Relaxed structures: I4/mmm In(101) on Pnma CsPbBr3(010)

15 cells of In(101) on 2 of CsPbBr3(010), with [3-5-3] along [101]; the film is strained by −2.5% and −4.0% in the plane and +5.2% along its normal. The learned potential PET-MAD placed the film on the substrate, for up to three pairs of terminations. DFT then relaxed up to 6 Å on each side of the interface, with the rest of the substrate held and the rest of the film rigid, and the same atoms of each slab alone.

The interface (Br48Cs16In75Pb16), relaxed in r2SCAN+rVV10:
155
Lattice="7.9385 8.429 0 -7.9385 8.429 0 0 0 50.4" pbc="T T F"
Br 3.622 4.257 7.69
Br -7.605 8.458 7.685
Br 0.334 8.458 7.685
Br 3.622 12.686 7.69
Cs -0.029 3.66 7.972
Cs -3.928 7.874 7.972
Cs 4.011 7.874 7.972
Cs -0.029 12.089 7.972
Br -1.514 5.88 10.294
Br -2.453 10.093 10.291
Br 5.485 10.093 10.291
Br -1.514 14.309 10.294
Pb 3.96 4.213 10.612
Pb -7.927 8.424 10.608
Pb 0.011 8.424 10.608
Pb 3.96 12.642 10.612
Br 1.503 2.573 11.082
Br -5.47 6.785 11.081
Br 2.468 6.785 11.081
Br 1.503 11.002 11.082
Br -3.457 4.184 13.644
Cs 0.179 4.796 13.644
Br -0.513 8.398 13.644
Br 7.426 8.398 13.644
Cs -4.148 9.011 13.644
Cs 3.791 9.011 13.644
Br -3.457 12.613 13.644
Cs 0.179 13.225 13.644
Br 1.507 2.561 16.175
Br -5.476 6.776 16.175
Br 2.463 6.776 16.175
Br 1.507 10.99 16.175
Pb 0 0 16.583
Pb -3.969 4.215 16.583
Pb 3.969 4.215 16.583
Pb 0 8.429 16.583
Br -1.507 5.868 16.991
Br -2.463 10.082 16.991
Br 5.476 10.082 16.991
Br -1.507 14.297 16.991
Cs -0.179 3.633 19.522
Br 3.457 4.245 19.522
Cs -3.791 7.847 19.522
Cs 4.148 7.847 19.522
Br -7.426 8.46 19.522
Br 0.513 8.46 19.522
Cs -0.179 12.062 19.522
Br 3.457 12.674 19.522
Br -1.507 5.868 22.053
Br -2.463 10.082 22.053
Br 5.476 10.082 22.053
Br -1.507 14.297 22.053
Pb 0 0 22.461
Pb -3.969 4.215 22.461
Pb 3.969 4.215 22.461
Pb 0 8.429 22.461
Br 1.507 2.561 22.87
Br -5.476 6.776 22.87
Br 2.463 6.776 22.87
Br 1.507 10.99 22.87
Cs 0.19 4.811 25.32
Cs -4.18 8.979 25.332
Cs 3.774 9.032 25.312
Cs 0.163 13.273 25.31
Br -3.519 4.255 25.436
Br -0.438 8.441 25.411
Br 7.51 8.489 25.439
Br -3.558 12.593 25.431
Br 1.547 11.059 27.785
Br 1.443 2.624 27.937
Br -5.583 6.783 27.863
Br 2.43 6.761 27.86
Pb 0.088 8.556 28.345
Pb -0.058 0.077 28.415
Pb 3.937 4.217 28.389
Pb -3.992 4.324 28.39
Br -1.411 5.894 28.387
Br -2.561 9.982 28.378
Br 5.299 10.023 28.388
Br -1.524 14.312 28.354
In 0.744 3.405 31.225
In 3.91 9.03 31.258
In -0.895 6.177 31.405
In 2.278 6.259 31.398
In 5.514 6.275 31.42
In -2.488 9.068 31.381
In -5.611 9.069 31.519
In 2.308 11.787 31.457
In -0.869 11.869 31.509
In 0.782 14.616 31.51
In -2.416 3.371 31.643
In -4.025 6.261 31.565
In 0.677 9.028 31.606
In 7.103 9.025 31.698
In -4.033 11.897 31.667
In 0.699 5.228 34.347
In 3.866 5.25 34.342
In 2.277 8.016 34.307
In 2.314 13.62 34.344
In -0.878 2.433 34.427
In 2.258 2.443 34.37
In -2.476 5.246 34.381
In -7.215 8.012 34.359
In -0.892 8.019 34.354
In 5.455 8.026 34.393
In -4.063 8.065 34.399
In -2.469 10.841 34.392
In 3.864 10.797 34.367
In 0.693 10.853 34.374
In -0.892 13.666 34.389
In 0.7 2.001 37.212
In -4.063 4.811 37.212
In -0.887 4.811 37.212
In 2.288 4.811 37.212
In -5.651 7.62 37.212
In -2.475 7.62 37.212
In 0.7 7.62 37.212
In 3.876 7.62 37.212
In 7.051 7.62 37.212
In -4.063 10.43 37.212
In -0.888 10.43 37.212
In 2.288 10.43 37.212
In 5.463 10.43 37.212
In -2.475 13.239 37.212
In 0.7 13.239 37.212
In -0.887 1.046 40.013
In -2.475 3.856 40.013
In 0.701 3.856 40.013
In -4.063 6.665 40.013
In -0.887 6.665 40.013
In 2.288 6.665 40.013
In 5.464 6.665 40.013
In -5.65 9.475 40.013
In -2.475 9.475 40.013
In 0.701 9.475 40.013
In 3.876 9.475 40.013
In -4.063 12.285 40.013
In -0.887 12.285 40.013
In 2.288 12.285 40.013
In 0.7 15.094 40.013
In -0.887 2.89 42.807
In 2.288 2.89 42.807
In -2.475 5.7 42.807
In 0.701 5.7 42.807
In 3.876 5.7 42.807
In -7.238 8.509 42.807
In -4.063 8.509 42.807
In -0.887 8.509 42.807
In 2.288 8.509 42.807
In 5.464 8.509 42.807
In -2.475 11.319 42.807
In 0.701 11.319 42.807
In 3.876 11.319 42.807
In -0.887 14.129 42.807
In 2.288 14.129 42.807

The strained slab of I4/mmm In(101) alone (In75), relaxed in r2SCAN+rVV10:
75
Lattice="7.9385 8.429 0 -7.9385 8.429 0 0 0 25.6" pbc="T T F"
In -2.458 3.411 7.223
In 0.719 3.404 7.215
In -4.035 6.223 7.216
In -0.86 6.214 7.225
In 2.311 6.227 7.214
In 5.484 6.218 7.215
In -5.636 9.024 7.212
In -2.459 9.027 7.216
In 0.711 9.035 7.214
In 3.887 9.037 7.205
In 7.059 9.027 7.214
In -4.053 11.84 7.212
In -0.877 11.839 7.227
In 2.304 11.85 7.204
In 0.721 14.65 7.211
In -0.868 2.437 10.017
In -2.456 5.249 10.02
In 0.717 5.255 10.021
In 3.891 5.255 10.013
In -7.226 8.061 10.012
In -4.053 8.062 10.015
In -0.878 8.066 10.019
In 2.293 8.069 10.011
In 5.463 8.069 10.01
In -5.633 10.873 10.013
In -2.461 10.875 10.016
In 0.712 10.88 10.012
In 3.887 10.879 10.015
In -0.868 13.695 10.021
In 2.308 13.683 10.01
In 0.719 1.469 12.801
In -0.869 4.279 12.801
In 2.307 4.279 12.801
In -5.632 7.088 12.801
In -2.456 7.088 12.801
In 0.719 7.088 12.801
In 3.894 7.088 12.801
In -4.044 9.898 12.801
In -0.869 9.898 12.801
In 2.307 9.898 12.801
In 5.482 9.898 12.801
In -2.456 12.708 12.801
In 0.719 12.708 12.801
In 3.894 12.708 12.801
In -0.869 15.517 12.801
In -2.456 3.324 15.602
In 0.719 3.324 15.602
In -4.044 6.133 15.602
In -0.868 6.133 15.602
In 2.307 6.133 15.602
In 5.482 6.133 15.602
In -5.631 8.943 15.602
In -2.456 8.943 15.602
In 0.719 8.943 15.602
In 3.895 8.943 15.602
In 7.07 8.943 15.602
In -4.044 11.753 15.602
In -0.868 11.753 15.602
In 2.307 11.753 15.602
In 0.719 14.562 15.602
In -0.868 2.358 18.396
In -2.456 5.168 18.396
In 0.719 5.168 18.396
In 3.895 5.168 18.396
In -7.219 7.977 18.396
In -4.044 7.977 18.396
In -0.868 7.977 18.396
In 2.307 7.977 18.396
In 5.482 7.977 18.396
In -5.631 10.787 18.396
In -2.456 10.787 18.396
In 0.719 10.787 18.396
In 3.895 10.787 18.396
In -0.868 13.597 18.396
In 2.307 13.597 18.396

The interface (Br48Cs16In75Pb16), relaxed in r2SCAN+rVV10:
155
Lattice="7.9385 8.429 0 -7.9385 8.429 0 0 0 50.4" pbc="T T F"
Br 1.505 2.503 7.516
Br -5.462 6.724 7.516
Br 2.477 6.724 7.516
Br 1.505 10.932 7.516
Pb 0.044 8.354 7.738
Pb -4.011 12.571 7.738
Pb 3.928 12.571 7.738
Pb 0.044 16.783 7.738
Br -1.63 5.936 8.303
Br -2.333 10.151 8.297
Br 5.606 10.151 8.297
Br -1.63 14.365 8.303
Cs -0.17 3.653 10.615
Br 3.457 4.221 10.568
Cs -3.786 7.87 10.613
Cs 4.153 7.87 10.613
Br -7.423 8.433 10.564
Br 0.515 8.433 10.564
Cs -0.171 12.082 10.615
Br 3.457 12.65 10.568
Br -1.507 5.868 13.161
Br -2.463 10.082 13.161
Br 5.476 10.082 13.161
Br -1.507 14.297 13.161
Pb 0 0 13.569
Pb -3.969 4.215 13.569
Pb 3.969 4.215 13.569
Pb 0 8.429 13.569
Br 1.507 2.561 13.977
Br -5.476 6.776 13.977
Br 2.463 6.776 13.977
Br 1.507 10.99 13.977
Br -3.457 4.184 16.508
Cs 0.179 4.796 16.508
Br -0.513 8.398 16.508
Br 7.426 8.398 16.508
Cs -4.148 9.011 16.508
Cs 3.791 9.011 16.508
Br -3.457 12.613 16.508
Cs 0.179 13.225 16.508
Br 1.507 2.561 19.039
Br -5.476 6.776 19.039
Br 2.463 6.776 19.039
Br 1.507 10.99 19.039
Pb 0 0 19.447
Pb -3.969 4.215 19.447
Pb 3.969 4.215 19.447
Pb 0 8.429 19.447
Br -1.507 5.868 19.856
Br -2.463 10.082 19.856
Br 5.476 10.082 19.856
Br -1.507 14.297 19.856
Cs -0.179 3.633 22.387
Br 3.457 4.245 22.387
Cs -3.791 7.847 22.387
Cs 4.148 7.847 22.387
Br -7.426 8.46 22.387
Br 0.513 8.46 22.387
Cs -0.179 12.062 22.387
Br 3.457 12.674 22.387
Br -1.545 5.919 24.9
Br -2.445 10.148 24.935
Br 5.522 10.1 24.906
Br -1.583 14.325 24.91
Pb -3.93 4.213 25.356
Pb 3.925 4.232 25.354
Pb -0.03 8.47 25.38
Pb -0.014 16.834 25.383
Br 2.402 6.763 25.644
Br 1.521 2.511 25.663
Br -5.538 6.682 25.681
Br 1.584 10.939 25.673
Cs 0.144 4.833 27.977
Cs 3.945 8.928 27.999
Cs -4.104 8.956 28.003
Cs -0.057 13.071 27.968
Br -3.488 4.166 28.312
Br 7.608 8.316 28.314
Br -0.396 8.493 28.303
Br -3.776 12.661 28.332
In -3.039 4.319 31.366
In 3.368 4.32 31.407
In 0.161 9.907 31.52
In 0.165 15.63 31.547
In -1.433 7.116 31.651
In 1.763 7.113 31.686
In 4.935 7.123 31.743
In -6.172 9.972 31.72
In 6.491 9.964 31.679
In -4.598 7.118 31.752
In -2.988 9.963 31.813
In 3.318 9.972 31.843
In -1.412 12.764 31.821
In 1.739 12.766 31.767
In 0.153 4.311 31.871
In 0.156 0.553 34.518
In -1.453 3.337 34.547
In -3 6.135 34.494
In 3.322 6.131 34.492
In 0.158 6.181 34.534
In -4.6 8.956 34.544
In -1.427 8.967 34.54
In 1.745 8.964 34.543
In 0.164 11.741 34.524
In 1.728 14.605 34.531
In 1.761 3.341 34.554
In 4.917 8.958 34.551
In -3.026 11.812 34.559
In 3.339 11.829 34.553
In -1.415 14.609 34.552
In 0.161 2.931 37.374
In -4.602 5.74 37.374
In -1.426 5.74 37.374
In 1.749 5.74 37.374
In 4.924 5.74 37.374
In -6.189 8.55 37.374
In -3.014 8.55 37.374
In 0.161 8.55 37.374
In 3.337 8.55 37.374
In 6.512 8.55 37.374
In -4.602 11.36 37.374
In -1.426 11.36 37.374
In 1.749 11.36 37.374
In 4.924 11.36 37.374
In 0.161 14.169 37.374
In -1.426 1.976 40.175
In 1.749 1.976 40.175
In -3.014 4.785 40.175
In 0.162 4.786 40.175
In 3.337 4.785 40.175
In -4.602 7.595 40.175
In -1.426 7.595 40.175
In 1.749 7.595 40.175
In 4.925 7.595 40.175
In -3.014 10.405 40.175
In 0.162 10.405 40.175
In 3.337 10.405 40.175
In -1.426 13.214 40.175
In 1.749 13.214 40.175
In 0.161 16.024 40.175
In 0.161 1.01 42.968
In -1.426 3.82 42.968
In 1.749 3.82 42.968
In -6.189 6.629 42.968
In -3.014 6.629 42.968
In 0.161 6.629 42.968
In 3.337 6.629 42.968
In -4.602 9.439 42.968
In -1.426 9.439 42.968
In 1.749 9.439 42.968
In 4.925 9.439 42.968
In -3.014 12.249 42.968
In 0.162 12.249 42.968
In 3.337 12.249 42.968
In -1.426 15.058 42.968
